Relaxed crystal structures

Ta2O5 (C2), relaxed in r2SCANh:
{"group": "C2", "cell": {"a": 6.004, "b": 5.112, "c": 5.756, "beta": 118.15}, "sites": [["Ta", "4c", 0.1912, 0, 0.7936], ["O", "2a", 0, 0.7613, 0], ["O", "4c", 0.0748, 0.3297, 0.8521], ["O", "4c", 0.1749, 0.976, 0.4594]]}

LiTaOF4 (P4/n), relaxed in r2SCANh:
{"group": "P4/n", "origin": 2, "cell": {"a": 6.906, "c": 3.88}, "sites": [["Ta", "2c", 0.25, 0.25, 0.2137], ["Li", "2b", 0.25, 0.75, 0.5], ["O", "2c", 0.25, 0.25, 0.7449], ["F", "8g", 0.3015, 0.5236, 0.2569]]}

BeTaNF4 (P4/nmm), relaxed in r2SCANh:
{"group": "P4/nmm", "origin": 2, "cell": {"a": 6.551, "c": 4.025}, "sites": [["Be", "2a", 0.75, 0.25, 0], ["Ta", "2c", 0.25, 0.25, 0.2797], ["N", "2c", 0.25, 0.25, 0.718], ["F", "8i", 0.25, 0.5569, 0.2212]]}

CaTaNF4 (C2/c), relaxed in r2SCANh:
{"group": "C2/c", "cell": {"a": 9.243, "b": 6.57, "c": 7.615, "beta": 115.02}, "sites": [["Ca", "4e", 0, 0.5676, 0.25], ["Ta", "4a", 0, 0, 0], ["N", "4e", 0, 0.9286, 0.25], ["F", "8f", 0.0087, 0.6991, 0.9576], ["F", "8f", 0.7643, 0.9847, 0.8762]]}

LiTaSF4 (P4/nmm), relaxed in r2SCANh:
{"group": "P4/nmm", "origin": 2, "cell": {"a": 6.763, "c": 5.182}, "sites": [["Li", "2a", 0.75, 0.25, 0], ["Ta", "2c", 0.25, 0.25, 0.293], ["S", "2c", 0.25, 0.25, 0.7115], ["F", "8i", 0.25, 0.5261, 0.209]]}

LiTaSF4 (Imm2), relaxed in r2SCANh:
{"group": "Imm2", "cell": {"a": 6.576, "b": 6.816, "c": 5.066}, "sites": [["Li", "2a", 0, 0, 0], ["Ta", "2b", 0, 0.5, 0.1631], ["S", "2b", 0, 0.5, 0.7342], ["F", "4c", 0.2175, 0, 0.7551], ["F", "4d", 0, 0.2209, 0.2231]]}

Li2Ta2OSeF8 (P4/n), relaxed in r2SCANh:
{"group": "P4/n", "origin": 2, "cell": {"a": 6.951, "c": 9.188}, "sites": [["Ta", "2c", 0.25, 0.25, 0.9249], ["Ta", "2c", 0.25, 0.25, 0.355], ["O", "2c", 0.25, 0.25, 0.1165], ["Se", "2c", 0.25, 0.25, 0.6086], ["Li", "4f", 0.25, 0.75, 0.2198], ["F", "8g", 0.2675, 0.5226, 0.8925], ["F", "8g", 0.2632, 0.5226, 0.32]]}

Li2Ta2OSF8 (P4/n), relaxed in r2SCANh:
{"group": "P4/n", "origin": 2, "cell": {"a": 6.925, "c": 8.908}, "sites": [["Ta", "2c", 0.25, 0.25, 0.9225], ["Ta", "2c", 0.25, 0.25, 0.3656], ["O", "2c", 0.25, 0.25, 0.1207], ["S", "2c", 0.25, 0.25, 0.6139], ["Li", "4f", 0.25, 0.75, 0.225], ["F", "8g", 0.277, 0.5233, 0.8905], ["F", "8g", 0.2701, 0.5236, 0.331]]}

Li3Ta3OSeSF12 (P4/n), relaxed in r2SCANh:
{"group": "P4/n", "origin": 2, "cell": {"a": 6.86, "c": 14.32}, "sites": [["Ta", "2c", 0.25, 0.25, 0.9528], ["Ta", "2c", 0.25, 0.25, 0.2305], ["Ta", "2c", 0.25, 0.25, 0.6017], ["O", "2c", 0.25, 0.25, 0.0752], ["Se", "2c", 0.25, 0.25, 0.3921], ["S", "2c", 0.25, 0.25, 0.7543], ["Li", "4f", 0.25, 0.75, 0.1417], ["Li", "2b", 0.25, 0.75, 0.5], ["F", "8g", 0.291, 0.5231, 0.9302], ["F", "8g", 0.2841, 0.5244, 0.2068], ["F", "8g", 0.2496, 0.5234, 0.5739]]}

Li3Ta3OS2F12 (P4/n), relaxed in r2SCANh:
{"group": "P4/n", "origin": 2, "cell": {"a": 6.876, "c": 14.021}, "sites": [["Ta", "2c", 0.25, 0.25, 0.9539], ["Ta", "2c", 0.25, 0.25, 0.2381], ["Ta", "2c", 0.25, 0.25, 0.5984], ["O", "2c", 0.25, 0.25, 0.0792], ["S", "2c", 0.25, 0.25, 0.3948], ["S", "2c", 0.25, 0.25, 0.7543], ["Li", "4f", 0.25, 0.75, 0.1448], ["Li", "2b", 0.25, 0.75, 0.5], ["F", "8g", 0.2801, 0.5239, 0.9307], ["F", "8g", 0.2714, 0.5251, 0.214], ["F", "8g", 0.2502, 0.5236, 0.5723]]}

Li3Ta3OS2F12 (Cc), relaxed in r2SCANh:
{"group": "Cc", "cell": {"a": 8.103, "b": 7.934, "c": 25.437, "beta": 119.95}, "sites": [["Ta", "4a", 0, 0.4721, 0.0205], ["Ta", "4a", 0.0216, 0.4514, 0.1736], ["Ta", "4a", 0.0021, 0.5284, 0.3455], ["O", "4a", 0.009, 0.5292, 0.0891], ["S", "4a", 0.0424, 0.3574, 0.2589], ["S", "4a", -0.0316, 0.6628, 0.4157], ["Li", "4a", 0.0129, 0.0704, 0.0874], ["Li", "4a", 0.0216, 0.8508, 0.2421], ["Li", "4a", -0.0007, 0.159, 0.4288], ["F", "4a", 0.0149, 0.233, 0.0344], ["F", "4a", 0.9863, 0.6889, 0.9846], ["F", "4a", 0.2698, 0.4735, 0.0489], ["F", "4a", 0.7274, 0.4539, 0.9729], ["F", "4a", 0.0249, 0.6899, 0.188], ["F", "4a", 1.0092, 0.2301, 0.1401], ["F", "4a", 0.2892, 0.4575, 0.1996], ["F", "4a", 0.7474, 0.4658, 0.1229], ["F", "4a", 0.0286, 0.3039, 0.3767], ["F", "4a", 0.9901, 0.7185, 0.2972], ["F", "4a", 0.2754, 0.5425, 0.3834], ["F", "4a", 0.7405, 0.4747, 0.2886]]}

Li3Ta3OS2F12 (Cmcm), relaxed in r2SCANh:
{"group": "Cmcm", "cell": {"a": 11.058, "b": 19.833, "c": 7.255}, "sites": [["Ta", "4c", 0, 0.1939, 0.25], ["Ta", "8g", 0.1702, 0.391, 0.25], ["O", "4c", 0, 0.3993, 0.25], ["S", "8g", 0.1645, 0.2709, 0.25], ["F", "8g", 0.1176, 0.1207, 0.25], ["F", "8g", 0.3464, 0.3882, 0.25], ["F", "8g", 0.1901, 0.4885, 0.25], ["F", "8f", 0, 0.1859, 0.5134], ["F", "16h", 0.1776, 0.397, 0.514], ["Li", "4c", 0, 0.8506, 0.25], ["Li", "8g", 0.2688, 0.0796, 0.25]]}
